Relaxed structures: In0.5625Ga0.4375As/In0.4375Al0.4375Ga0.125As0.875P0.125 on InP(001)

Each layer is strained to the substrate's lattice, and an alloy is one quasirandom cell.

Bulk In0.4375Al0.4375Ga0.125As0.875P0.125, strained in its (001) plane (7 Al, 14 As, 2 Ga, 7 In and 2 P atoms), relaxed in r2SCAN+rVV10:
32
Lattice="8.3226 0 0 0 8.3226 0 0 0 11.4865" pbc="T T T"
Al 0.016 0.042 0.733
In 0.027 4.102 0.729
Ga 4.139 4.156 0.712
Al 4.147 8.312 0.709
As 6.235 0.105 2.028
As 2.09 0.008 2.115
As 6.132 4.069 2.145
As 2.197 4.163 2.23
Al 6.197 2.042 3.527
Al 2.118 2.052 3.522
Al 2.117 6.281 3.548
In 6.207 6.288 3.554
As 0 2.075 4.802
As 4.152 1.959 4.922
As 0.105 6.252 4.95
As 4.054 6.361 5.066
In 0.017 4.114 6.445
In 4.144 4.11 6.433
In 0.058 0.053 6.478
Al 4.101 0.055 6.479
P 2.199 0.111 7.91
As 6.131 0.088 7.881
As 2.087 4.068 8.026
As 6.235 4.072 7.996
Al 2.116 2.011 9.343
Ga 6.202 2.043 9.38
In 2.159 6.32 9.388
In 6.168 6.275 9.42
As 0.018 1.955 10.674
As 4.138 2.065 10.792
As 0.009 6.346 10.867
P 4.154 6.242 10.977

A superlattice of the two layers (12 Al, 46 As, 14 Ga, 22 In and 2 P atoms), relaxed in r2SCAN:
96
Lattice="8.3226 0 0 0 8.3226 0 0 0 34.9506" pbc="T T T"
Ga 4.16 4.166 0.734
In 8.319 4.154 0.701
In 4.165 0.005 0.817
In 8.319 0.008 0.761
As 2.164 4.219 2.175
As 6.157 4.16 2.21
As 6.256 0.01 2.392
As 2.066 8.249 2.358
Ga 6.228 2.144 3.69
Ga 2.091 6.175 3.668
Ga 6.23 6.187 3.663
In 2.09 2.136 3.76
As 4.166 6.149 5.047
As 8.316 6.136 5.033
As 4.286 2.179 5.187
As 8.196 2.188 5.168
Ga 4.203 4.209 6.567
Ga 8.279 4.206 6.566
In 4.202 8.283 6.585
In 8.274 8.283 6.588
As 2.08 4.172 7.876
As 6.241 4.274 8.004
As 2.088 0.01 8.095
As 6.225 8.22 8.221
In 2.102 2.161 9.574
In 6.226 2.15 9.583
In 2.1 6.181 9.568
Ga 6.23 6.18 9.572
As 8.216 6.21 10.998
As 0.005 2.101 11.125
As 4.275 6.116 11.071
As 4.164 2.216 11.202
Ga 4.21 4.212 12.65
In 4.202 8.286 12.563
In 8.271 8.275 12.61
In 8.284 4.202 12.658
As 2.183 4.292 14.061
As 2.098 8.195 14.091
As 6.211 0 14.234
As 6.149 4.169 14.203
In 2.113 2.088 15.488
Ga 6.195 2.085 15.589
Ga 2.121 6.24 15.566
Ga 6.207 6.243 15.592
As 8.253 2.014 16.94
As 0.008 6.307 16.903
As 4.158 6.242 17.019
As 4.214 2.084 17.058
Al 0.004 8.32 18.342
In 0.007 4.169 18.438
Ga 4.161 4.165 18.412
Al 4.157 8.321 18.393
As 6.252 0.067 19.706
As 2.072 8.312 19.763
As 6.131 4.092 19.872
As 2.196 4.173 19.912
Al 2.107 2.043 21.187
Al 6.208 2.027 21.2
Al 2.116 6.281 21.238
In 6.206 6.295 21.289
As 0.003 2.068 22.494
As 4.148 1.946 22.595
As 0.115 6.25 22.66
As 4.041 6.36 22.775
In 0.02 4.106 24.149
In 4.14 4.096 24.129
In 0.06 0.053 24.184
Al 4.096 0.056 24.18
P 2.201 0.11 25.618
As 6.128 0.084 25.584
As 2.088 4.063 25.739
As 6.234 4.067 25.705
Al 2.116 2.002 27.055
Ga 6.2 2.033 27.094
In 2.157 6.322 27.106
In 6.171 6.275 27.138
As 0.021 1.933 28.39
As 4.133 2.056 28.505
As 0.011 6.363 28.602
P 4.154 6.246 28.703
In 0.036 4.089 29.906
Ga 4.134 4.147 29.914
Al 4.149 8.317 29.933
Al 0.021 0.051 29.987
As 6.219 0.124 31.28
As 6.147 4.044 31.314
As 2.116 0.017 31.379
As 2.183 4.146 31.429
In 6.208 6.249 32.722
Al 2.129 2.076 32.793
Al 6.192 2.079 32.78
Al 2.124 6.248 32.763
As 8.318 2.067 34.067
As 0.088 6.258 34.122
As 4.163 2.149 34.226
As 4.085 6.175 34.257
